Relaxed structures: Pm-3m LaPd3(111) on P-31c Ti6O(0001)

3 cells of LaPd3(111) on 4 of Ti6O(0001), with [11-2] along [11-20]; the film is strained by −0.5% and −0.5% in the plane and +0.6% along its normal. The learned potential PET-MAD placed the film on the substrate, for up to three pairs of terminations. DFT then relaxed up to 6 Å on each side of the interface, with the rest of the substrate held and the rest of the film rigid, and the same atoms of each slab alone.

The interface (15 La, 12 O, 45 Pd and 72 Ti atoms), relaxed in r2SCAN+rVV10:
144
Lattice="10.1944 0 0 -5.0972 8.8286 0 0 0 38.4" pbc="T T F"
O 2.544 1.468 6.723
O 7.641 1.468 6.723
O -0.004 5.883 6.723
O 5.093 5.883 6.723
Ti 3.371 0.051 7.729
Ti 8.468 0.051 7.729
Ti 0.902 1.464 7.728
Ti 5.999 1.464 7.728
Ti 3.365 2.892 7.732
Ti 8.462 2.892 7.732
Ti 0.822 4.465 7.729
Ti 5.919 4.465 7.729
Ti -1.647 5.879 7.728
Ti 3.45 5.879 7.728
Ti 0.816 7.306 7.732
Ti 5.914 7.306 7.732
Ti -0.844 1.482 9.958
Ti 4.253 1.482 9.958
Ti 1.679 2.94 9.954
Ti 6.776 2.94 9.954
Ti -0.842 4.396 9.957
Ti 4.255 4.396 9.957
Ti -3.393 5.896 9.958
Ti 1.704 5.896 9.958
Ti -0.869 7.355 9.954
Ti 4.228 7.355 9.954
Ti -3.391 8.81 9.957
Ti 1.707 8.81 9.957
O -0.001 2.943 11.171
O 5.096 2.943 11.171
O -2.55 7.358 11.171
O 2.547 7.358 11.171
Ti 0.835 1.484 12.407
Ti 5.932 1.484 12.407
Ti -1.681 2.949 12.407
Ti 3.416 2.949 12.407
Ti 0.846 4.395 12.407
Ti 5.943 4.395 12.407
Ti -1.714 5.899 12.407
Ti 3.383 5.899 12.407
Ti -4.229 7.364 12.407
Ti 0.868 7.364 12.407
Ti -1.703 8.809 12.407
Ti 3.394 8.809 12.407
Ti 1.711 0.019 14.652
Ti 6.807 0.021 14.655
Ti 4.234 1.468 14.653
Ti 9.332 1.47 14.653
Ti 1.72 2.933 14.656
Ti 6.817 2.933 14.652
Ti -0.839 4.433 14.652
Ti 4.257 4.435 14.651
Ti 1.687 5.885 14.654
Ti 6.782 5.883 14.657
Ti -0.828 7.349 14.653
Ti 4.266 7.346 14.652
O 2.554 1.47 15.887
O 7.651 1.474 15.887
O 0.005 5.887 15.888
O 5.099 5.886 15.887
Ti 3.391 0.014 17.128
Ti 8.48 0.017 17.129
Ti 0.882 1.489 17.132
Ti 5.977 1.466 17.13
Ti 3.379 2.924 17.132
Ti 8.484 2.927 17.124
Ti 0.846 4.428 17.125
Ti 5.949 4.444 17.13
Ti -1.678 5.888 17.125
Ti 3.424 5.886 17.131
Ti 0.841 7.347 17.13
Ti 5.937 7.333 17.13
Ti 1.682 0.003 19.319
Ti -0.833 1.463 19.321
Ti 4.256 1.476 19.324
Ti 6.784 2.95 19.323
Ti -0.846 4.416 19.318
Ti 4.262 4.398 19.321
Ti 1.695 5.888 19.319
Ti -0.842 7.353 19.322
Ti 4.252 7.368 19.327
Ti 1.698 2.961 19.391
Ti -3.38 5.891 19.388
Ti 1.696 8.82 19.388
Pd 7.631 1.44 21.537
Pd 2.53 1.505 21.531
Pd 0.047 2.942 21.542
Pd -2.569 4.452 21.54
Pd 5.139 5.883 21.53
Pd 2.526 7.394 21.543
Pd 0.047 8.827 21.542
Pd 2.531 4.38 21.552
Pd -2.566 7.322 21.552
La 5.099 2.941 22.09
La 0 5.882 22.084
La -5.096 8.826 22.091
La 3.403 0.003 24.239
La -1.694 2.947 24.238
La 3.402 5.889 24.239
Pd 8.469 0.004 24.288
Pd 5.967 1.448 24.288
Pd 0.868 1.499 24.287
Pd 3.371 2.946 24.288
Pd 0.869 4.391 24.287
Pd 5.966 4.441 24.286
Pd -1.725 5.889 24.287
Pd -4.227 7.333 24.289
Pd 0.868 7.384 24.285
Pd 1.703 0.003 26.707
La 6.8 0.003 26.707
Pd -0.846 1.474 26.707
Pd 4.252 1.474 26.707
La 1.703 2.945 26.707
Pd 6.8 2.945 26.707
Pd -0.846 4.417 26.707
Pd 4.252 4.417 26.707
La -3.394 5.888 26.707
Pd 1.703 5.888 26.707
Pd -0.846 7.36 26.707
Pd 4.252 7.36 26.707
La 0.004 0.005 29.118
Pd 5.066 0.006 29.14
Pd 2.57 1.446 29.138
Pd 7.667 1.509 29.141
Pd -0.031 2.949 29.14
La 5.101 2.948 29.118
Pd -2.527 4.389 29.138
Pd 2.57 4.452 29.141
La 0.004 5.891 29.118
Pd 5.066 5.892 29.14
Pd 2.57 7.332 29.138
Pd -2.527 7.395 29.141
Pd 8.477 0.008 31.455
Pd 0.863 1.494 31.456
Pd 5.957 1.462 31.453
Pd 3.38 2.951 31.455
Pd 0.86 4.405 31.453
Pd 5.96 4.437 31.456
Pd -1.718 5.894 31.455
Pd -4.237 7.348 31.453
Pd 0.863 7.38 31.456
La 3.398 0.014 31.708
La -1.699 2.957 31.708
La 3.398 5.9 31.708

The strained slab of Pm-3m LaPd3(111) alone (15 La and 45 Pd atoms), relaxed in r2SCAN+rVV10:
60
Lattice="10.1944 0 0 -5.0972 8.8286 0 0 0 23.04" pbc="T T F"
La 5.099 2.941 6.503
La 0.002 5.884 6.503
La -5.096 8.827 6.503
Pd 5.143 0.002 6.785
Pd 2.535 1.507 6.786
Pd 7.641 1.454 6.78
Pd 0.046 2.945 6.785
Pd 2.544 4.397 6.78
Pd -2.562 4.45 6.786
Pd 5.143 5.887 6.785
Pd -2.553 7.34 6.78
Pd 2.535 7.393 6.786
La 3.41 0.011 9.111
Pd 8.531 0.011 9.097
Pd 0.843 1.449 9.095
Pd 5.947 1.503 9.097
La -1.687 2.954 9.111
Pd 3.434 2.954 9.097
Pd 0.85 4.446 9.096
Pd 5.94 4.392 9.095
Pd -1.663 5.897 9.097
La 3.41 5.896 9.111
Pd 0.843 7.335 9.095
Pd -4.247 7.389 9.096
Pd 1.709 0.005 11.521
La 6.806 0.005 11.521
Pd -0.84 1.476 11.521
Pd 4.258 1.476 11.521
La 1.709 2.948 11.521
Pd 6.806 2.948 11.521
Pd -0.84 4.419 11.521
Pd 4.258 4.419 11.521
La -3.388 5.891 11.521
Pd 1.709 5.891 11.521
Pd -0.84 7.362 11.521
Pd 4.258 7.362 11.521
La 0.01 0.008 13.931
La 5.107 2.951 13.931
La 0.01 5.894 13.931
Pd 5.072 0.009 13.953
Pd 2.576 1.448 13.952
Pd 7.673 1.512 13.954
Pd -0.025 2.951 13.953
Pd -2.521 4.391 13.952
Pd 2.576 4.454 13.954
Pd 5.072 5.894 13.953
Pd 2.576 7.334 13.952
Pd -2.521 7.397 13.954
Pd 8.483 0.011 16.269
Pd 0.869 1.496 16.269
Pd 5.963 1.465 16.267
Pd 3.386 2.954 16.269
Pd 0.866 4.408 16.267
Pd 5.966 4.439 16.269
Pd -1.712 5.896 16.269
Pd -4.231 7.351 16.267
Pd 0.869 7.382 16.269
La 3.405 0.016 16.522
La -1.693 2.959 16.522
La 3.405 5.902 16.522
